Relaxed structures: P63mc MgTe(10-10) on R-3m TlSbTe2(0001)

1 cell of MgTe(10-10) on 2 of TlSbTe2(0001), with [1-210] along [11-20]; the film is strained by +3.6% and −2.3% in the plane and −0.3% along its normal. The learned potential PET-MAD placed the film on the substrate, for up to three pairs of terminations. DFT then relaxed up to 6 Å on each side of the interface, with the rest of the substrate held and the rest of the film rigid, and the same atoms of each slab alone.

The interface (10 Mg, 6 Sb, 22 Te and 6 Tl atoms), relaxed in r2SCAN+rVV10:
44
Lattice="-2.2243 3.8526 0 -6.6729 -3.8526 0 0 0 56" pbc="T T F"
Tl -4.423 0.004 7.203
Te -6.685 -1.289 9.105
Te -4.432 2.573 9.155
Sb -4.474 -2.582 10.714
Sb -2.278 1.248 11.043
Te -4.449 0 12.628
Te 0 0 12.628
Tl -6.673 -1.284 14.79
Tl -2.224 -1.284 14.79
Te -4.449 -2.568 16.951
Te -2.224 1.284 16.951
Sb -4.449 0 18.667
Sb 0 0 18.667
Te -6.673 -1.284 20.383
Te -2.224 -1.284 20.383
Tl -4.449 -2.568 22.545
Tl -2.224 1.284 22.545
Te -0.01 -0.002 24.674
Te -4.409 0.026 24.777
Sb -6.755 -1.327 26.332
Sb -2.305 -1.328 26.589
Te -4.536 -2.614 28.104
Te -2.152 1.33 28.256
Tl -4.688 -0.133 29.979
Mg -2.373 1.202 31.311
Te -6.736 -1.316 31.865
Te -2.197 -1.265 32.719
Mg -4.664 -2.688 33.05
Mg -1.303 -0.749 35.402
Te -5.538 -3.189 35.608
Mg -5.706 -0.717 36.821
Te -3.255 0.693 36.813
Te -6.593 -1.23 39.422
Mg -2.367 1.206 39.413
Te -2.143 -1.233 40.744
Mg -4.593 -2.643 40.752
Mg -1.255 -0.72 43.344
Te -5.481 -3.157 43.353
Mg -5.665 -0.693 44.622
Te -3.222 0.712 44.708
Te -6.505 -1.177 47.262
Mg -2.348 1.211 47.381
Mg -4.105 -2.359 47.934
Te -4.14 2.743 48.81

The strained slab of P63mc MgTe(10-10) alone (10 Mg and 10 Te atoms), relaxed in r2SCAN+rVV10:
20
Lattice="-2.2243 3.8526 0 -6.6729 -3.8526 0 0 0 30.72" pbc="T T F"
Te -6.371 -1.103 6.629
Mg -1.885 1.496 7.51
Mg -4.58 -2.636 8.058
Te -2.057 -1.174 8.186
Te -5.441 -3.133 10.735
Mg -1.207 -0.692 10.824
Mg -5.702 -0.714 12.102
Te -3.251 0.696 12.094
Te -6.589 -1.228 14.702
Mg -2.363 1.209 14.694
Mg -4.589 -2.641 16.033
Te -2.138 -1.23 16.024
Te -5.477 -3.154 18.633
Mg -1.251 -0.717 18.625
Mg -5.66 -0.691 19.902
Te -3.218 0.715 19.989
Te -6.501 -1.174 22.543
Mg -2.344 1.213 22.661
Mg -4.1 -2.356 23.214
Te -4.136 2.746 24.091
